Relaxed crystal structures

Y6Mg23 (Fm-3m), relaxed in r2SCAN:
{"group": "Fm-3m", "cell": {"a": 14.205}, "sites": [["Y", "24e", 0.1949, 0, 0], ["Mg", "4b", 0.5, 0.5, 0.5], ["Mg", "24d", 0, 0.25, 0.25], ["Mg", "32f", 0.3795, 0.3795, 0.3795], ["Mg", "32f", 0.1693, 0.1693, 0.1693]]}

Y6Mg23 (Fm-3m), relaxed in BEEF-vdW:
{"group": "Fm-3m", "cell": {"a": 14.265}, "sites": [["Y", "24e", 0.1908, 0, 0], ["Mg", "4b", 0.5, 0.5, 0.5], ["Mg", "24d", 0, 0.25, 0.25], ["Mg", "32f", 0.3801, 0.3801, 0.3801], ["Mg", "32f", 0.1682, 0.1682, 0.1682]]}

Y9Mg17 (Cmmm), relaxed in r2SCAN:
{"group": "Cmmm", "cell": {"a": 5.188, "b": 49.637, "c": 5.194}, "sites": [["Y", "2a", 0, 0, 0], ["Mg", "2c", 0.5, 0, 0.5], ["Mg", "4j", 0, 0.0365, 0.5], ["Mg", "4i", 0, 0.4635, 0], ["Mg", "4i", 0, 0.0732, 0], ["Y", "4j", 0, 0.427, 0.5], ["Mg", "4j", 0, 0.1098, 0.5], ["Mg", "4i", 0, 0.3902, 0], ["Y", "4i", 0, 0.1463, 0], ["Mg", "4j", 0, 0.354, 0.5], ["Mg", "4j", 0, 0.1832, 0.5], ["Mg", "4i", 0, 0.3165, 0], ["Y", "4i", 0, 0.2259, 0], ["Y", "4j", 0, 0.2759, 0.5]]}

Y8H (P3m1), no spin, relaxed in r2SCAN:
{"group": "P3m1", "cell": {"a": 7.378, "c": 5.746}, "sites": [["Y", "1a", 0, 0, 0.5], ["Y", "3d", 0.4998, 0.5002, 0.5199], ["Y", "3d", 0.1664, 0.8336, 0.0186], ["Y", "1c", "2/3", "1/3", 0.0205], ["H", "1a", 0, 0, 0.1107]]}

Y7Mg13 (P4/nmm), relaxed in r2SCAN:
{"group": "P4/nmm", "origin": 1, "cell": {"a": 5.168, "c": 38.478}, "sites": [["Y", "2a", 0, 0, 0], ["Y", "2c", 0, 0.5, 0.0643], ["Y", "2c", 0, 0.5, 0.9338], ["Mg", "4f", 0, 0, 0.1192], ["Y", "2c", 0, 0.5, 0.1676], ["Mg", "2c", 0, 0.5, 0.8321], ["Mg", "4f", 0, 0, 0.2149], ["Mg", "2c", 0, 0.5, 0.2623], ["Y", "2c", 0, 0.5, 0.7375], ["Mg", "4f", 0, 0, 0.3099], ["Y", "2c", 0, 0.5, 0.3575], ["Mg", "2c", 0, 0.5, 0.6425], ["Mg", "4f", 0, 0, 0.405], ["Mg", "2c", 0, 0.5, 0.4526], ["Y", "2c", 0, 0.5, 0.5477], ["Mg", "2b", 0, 0, 0.5]]}

YMg2 (Cmcm), relaxed in r2SCAN:
{"group": "Cmcm", "cell": {"a": 5.175, "b": 57.126, "c": 5.178}, "sites": [["Y", "4c", 0, 0.021, 0.25], ["Y", "4c", 0, 0.4776, 0.25], ["Mg", "4c", 0, 0.9419, 0.25], ["Mg", "4c", 0, 0.5583, 0.25], ["Y", "4c", 0, 0.0908, 0.25], ["Mg", "4c", 0, 0.4091, 0.25], ["Mg", "4c", 0, 0.8775, 0.25], ["Mg", "4c", 0, 0.6225, 0.25], ["Mg", "4c", 0, 0.1544, 0.25], ["Y", "4c", 0, 0.3456, 0.25], ["Mg", "4c", 0, 0.8136, 0.25], ["Mg", "4c", 0, 0.6862, 0.25], ["Y", "4c", 0, 0.218, 0.25], ["Mg", "4c", 0, 0.2818, 0.25], ["Mg", "4c", 0, 0.7501, 0.25]]}
